Relaxed structures: Fm-3m LaTe(100) on Amm2 La4O4Se3(110)

6 cells of LaTe(100) on 1 of La4O4Se3(110), with [011] along [1-10]; the film is strained by +3.5% and −4.1% in the plane and +0.2% along its normal. The learned potential PET-MAD placed the film on the substrate, for up to three pairs of terminations. DFT then relaxed up to 6 Å on each side of the interface, with the rest of the substrate held and the rest of the film rigid, and the same atoms of each slab alone.

The interface (64 La, 40 O, 30 Se and 24 Te atoms), relaxed in r2SCAN+rVV10:
158
Lattice="9.4647 0 0 0 13.1573 0 0 0 44.8" pbc="T T F"
Se 8.002 4.89 6.925
O 7.814 1.245 7.072
La 3.286 2.443 7.235
Se 1.883 10.691 7.841
La 6.402 0.029 7.928
O 1.55 1.464 7.853
Se 5.858 4.38 7.958
La 1.101 6.614 8.072
O 5.747 8.106 8.051
O 4.274 1.089 8.577
La 8.922 2.4 8.593
O 9.07 7.754 8.891
La 4.16 9.133 9.001
Se 8.405 11.264 9.083
Se 2.724 4.254 9.429
La 6.93 6.918 9.439
O 2.303 7.627 9.605
La 2.215 13.111 9.628
O 7.051 1.351 9.75
Se 6.172 11.197 10.234
O 0.472 1.209 10.568
La 0.5 9.067 10.586
La 5.138 2.399 10.655
O 5.056 7.72 10.742
Se 9.194 4.721 10.892
O 3.272 1.158 11.442
La 8.023 0.185 11.556
La 3.243 6.551 11.577
O 7.984 8.139 11.565
Se 3.299 10.734 11.599
Se 6.941 4.67 11.965
La 1.439 2.427 12.371
O 1.397 7.76 12.419
O 6.033 1.182 12.466
La 5.978 9.021 12.492
Se 0.546 11.293 12.827
La 4.157 0 13.365
O 8.889 1.531 13.365
Se 4.157 4.079 13.365
La 8.889 6.819 13.365
O 4.157 7.721 13.365
Se 7.768 11.293 13.902
La 2.337 9.021 14.238
O 2.281 1.182 14.264
La 6.862 2.442 14.337
O 6.918 7.76 14.31
Se 1.431 4.714 14.672
La 0.309 0.24 15.21
O 5.042 1.143 15.21
La 5.042 6.578 15.21
O 0.309 8.11 15.21
Se 5.042 10.658 15.21
Se 8.653 4.714 15.747
La 3.221 2.442 16.083
O 3.166 7.76 16.109
O 7.802 1.182 16.155
La 7.747 9.021 16.182
Se 2.315 11.293 16.517
La 5.926 0 17.055
O 1.194 1.531 17.055
Se 5.926 4.079 17.055
La 1.194 6.819 17.055
O 5.926 7.721 17.055
Se 0.073 11.293 17.592
La 4.106 9.021 17.928
O 4.05 1.182 17.954
La 8.632 2.442 18.027
O 8.687 7.76 18
Se 3.2 4.714 18.362
La 2.079 0.24 18.9
O 6.811 1.143 18.9
La 6.811 6.578 18.9
O 2.079 8.11 18.9
Se 6.811 10.658 18.9
Se 0.957 4.714 19.437
La 4.961 2.466 19.797
O 4.936 7.705 19.781
O 0.151 1.262 19.905
La 0.02 8.979 19.892
Se 4.174 11.284 20.164
O 3.016 1.446 20.705
La 2.941 6.734 20.674
La 7.76 0.105 20.778
O 7.691 7.668 20.832
Se 7.661 4.144 20.864
Se 1.906 11.289 21.183
La 5.839 9.012 21.576
O 5.822 1.208 21.659
La 1.171 2.538 21.719
O 0.962 7.669 21.765
Se 3.956 4.31 22.332
O 3.829 7.961 22.444
Se 8.472 10.739 22.376
La 3.959 0.135 22.633
O 8.543 1.273 22.737
La 8.547 6.593 22.79
O 1.991 1.02 23.341
La 6.635 2.579 23.404
La 1.92 9.125 23.369
O 6.625 7.787 23.553
La 4.495 6.664 24.243
Se 4.847 10.682 24.201
La 0.256 0.597 24.519
O 5.402 0.864 24.559
Se 0.366 3.78 24.606
O 9.384 8.009 24.629
La 7.653 9.464 24.858
O 2.697 7.787 25.113
Se 6.386 4.791 25.375
Se 0.943 11.039 25.492
La 5.384 12.746 26.294
La 1.195 7.963 26.681
La 0.823 3.602 27.495
Te 8.011 1.219 27.639
Te 3.204 1.385 27.842
La 5.774 3.65 27.907
Te 3.245 5.69 27.897
Te 7.776 10.163 28.017
Te 8.275 5.948 28.12
Te 3.476 10.117 28.054
La 0.953 12.118 28.177
La 5.644 7.766 28.263
Te 0.973 3.487 31.045
La 8.062 1.295 31.138
La 3.338 1.299 31.189
Te 5.71 3.502 31.181
La 3.329 5.706 31.189
Te 0.98 7.913 31.157
La 3.345 10.099 31.241
La 8.042 10.088 31.218
Te 5.699 12.292 31.152
La 8.102 5.704 31.253
Te 5.71 7.886 31.332
Te 0.965 12.277 31.32
Te 3.358 1.321 34.372
Te 8.091 1.321 34.372
Te 3.358 5.707 34.372
Te 8.091 5.707 34.372
Te 3.358 10.093 34.372
Te 8.091 10.093 34.372
La 0.991 3.513 34.506
La 5.724 3.513 34.506
La 0.991 7.899 34.506
La 5.724 7.899 34.506
La 0.991 12.285 34.506
La 5.724 12.285 34.506
La 3.36 1.324 37.45
La 8.093 1.324 37.45
La 3.36 5.71 37.45
La 8.093 5.71 37.45
La 3.36 10.095 37.45
La 8.093 10.095 37.45
Te 0.994 3.516 37.849
Te 5.726 3.516 37.849
Te 0.994 7.901 37.849
Te 5.726 7.901 37.849
Te 0.994 12.287 37.849
Te 5.726 12.287 37.849

The slab of Amm2 La4O4Se3(110) alone (40 La, 40 O and 30 Se atoms), relaxed in r2SCAN+rVV10:
110
Lattice="9.4647 0 0 0 13.1573 0 0 0 32" pbc="T T F"
Se 8.002 4.89 6.505
O 7.814 1.245 6.653
La 3.286 2.443 6.816
O 1.55 1.464 7.434
Se 1.883 10.691 7.421
La 6.402 0.029 7.508
Se 5.858 4.38 7.539
O 5.747 8.106 7.631
La 1.101 6.614 7.653
O 4.274 1.089 8.157
La 8.922 2.4 8.173
O 9.07 7.754 8.472
La 4.16 9.133 8.581
Se 8.405 11.264 8.663
Se 2.724 4.254 9.009
La 6.93 6.918 9.02
O 2.303 7.627 9.186
La 2.215 13.111 9.209
O 7.051 1.351 9.33
Se 6.172 11.197 9.814
O 0.472 1.209 10.148
La 5.138 2.399 10.236
La 0.5 9.067 10.167
O 5.056 7.72 10.322
Se 9.194 4.721 10.473
O 3.272 1.158 11.023
La 8.023 0.185 11.137
O 7.984 8.139 11.145
La 3.243 6.551 11.158
Se 3.299 10.734 11.179
Se 6.941 4.67 11.546
O 6.033 1.182 12.046
La 1.439 2.427 11.952
O 1.397 7.76 12
La 5.978 9.021 12.072
Se 0.546 11.293 12.408
La 4.157 0 12.945
O 8.889 1.531 12.945
Se 4.157 4.079 12.945
La 8.889 6.819 12.945
O 4.157 7.721 12.945
Se 7.768 11.293 13.483
O 2.281 1.182 13.845
La 2.337 9.021 13.818
La 6.862 2.442 13.917
O 6.918 7.76 13.891
Se 1.431 4.714 14.253
La 0.309 0.24 14.79
O 5.042 1.143 14.79
La 5.042 6.578 14.79
O 0.309 8.11 14.79
Se 5.042 10.658 14.79
Se 8.653 4.714 15.328
O 7.802 1.182 15.736
La 3.221 2.442 15.663
O 3.166 7.76 15.69
La 7.747 9.021 15.762
Se 2.315 11.293 16.098
La 5.926 0 16.635
O 1.194 1.531 16.635
Se 5.926 4.079 16.635
La 1.194 6.819 16.635
O 5.926 7.721 16.635
Se 0.073 11.293 17.173
O 4.05 1.182 17.535
La 4.106 9.021 17.508
La 8.632 2.442 17.607
O 8.687 7.76 17.581
Se 3.2 4.714 17.943
La 2.079 0.24 18.48
O 6.811 1.143 18.48
La 6.811 6.578 18.48
O 2.079 8.11 18.48
Se 6.811 10.658 18.48
Se 0.957 4.714 19.018
O 0.108 1.21 19.445
La 4.929 2.489 19.365
O 4.972 7.73 19.37
La 0.112 8.954 19.48
Se 4.085 11.214 19.863
La 7.643 0.062 20.329
O 2.923 1.468 20.291
Se 7.626 4.151 20.328
La 3.003 6.757 20.313
O 7.747 7.707 20.378
O 5.773 1.241 21.108
Se 1.906 11.255 21.052
La 5.927 9.004 21.185
La 0.99 2.454 21.285
O 1.079 7.686 21.319
Se 3.881 4.271 21.961
O 4.029 7.926 22.075
Se 8.587 10.737 22.105
O 8.505 1.168 22.207
La 8.663 6.542 22.245
La 3.907 0.365 22.307
La 6.588 2.597 22.93
O 1.767 1.084 23.029
O 6.777 7.893 23.153
Se 6.643 11.541 23.298
La 2.08 8.82 23.408
O 5.17 1.291 23.821
La 4.846 6.533 23.783
La 0.069 0.159 23.955
O 0.059 7.827 23.972
Se 9.375 3.817 24.192
O 3.379 7.665 24.748
Se 7.397 4.971 24.816
La 8.018 9.077 24.764
Se 0.842 10.851 25.396

The strained slab of Fm-3m LaTe(100) alone (24 La and 24 Te atoms), relaxed in r2SCAN+rVV10:
48
Lattice="9.4647 0 0 0 13.1573 0 0 0 24" pbc="T T F"
Te 3.346 1.317 6.976
Te 8.079 1.317 6.976
Te 3.346 5.703 6.976
Te 8.079 5.703 6.976
Te 3.346 10.089 6.976
Te 8.079 10.089 6.976
La 0.981 3.511 7.399
La 5.713 3.511 7.399
La 0.981 7.896 7.399
La 5.713 7.896 7.399
La 0.981 12.282 7.399
La 5.713 12.282 7.399
La 3.345 1.315 10.304
La 8.078 1.315 10.304
La 3.345 5.701 10.304
La 8.078 5.701 10.304
La 3.345 10.086 10.304
La 8.078 10.086 10.304
Te 0.98 3.509 10.498
Te 5.713 3.509 10.498
Te 0.98 7.894 10.498
Te 5.713 7.894 10.498
Te 0.98 12.28 10.498
Te 5.713 12.28 10.498
Te 3.349 1.322 13.548
Te 8.081 1.322 13.548
Te 3.349 5.708 13.548
Te 8.081 5.708 13.548
Te 3.349 10.093 13.548
Te 8.081 10.093 13.548
La 0.982 3.514 13.681
La 5.714 3.514 13.681
La 0.982 7.899 13.681
La 5.714 7.899 13.681
La 0.982 12.285 13.681
La 5.714 12.285 13.681
La 3.351 1.324 16.625
La 8.083 1.324 16.625
La 3.351 5.71 16.625
La 8.083 5.71 16.625
La 3.351 10.096 16.625
La 8.083 10.096 16.625
Te 0.985 3.516 17.024
Te 5.717 3.516 17.024
Te 0.985 7.902 17.024
Te 5.717 7.902 17.024
Te 0.985 12.288 17.024
Te 5.717 12.288 17.024
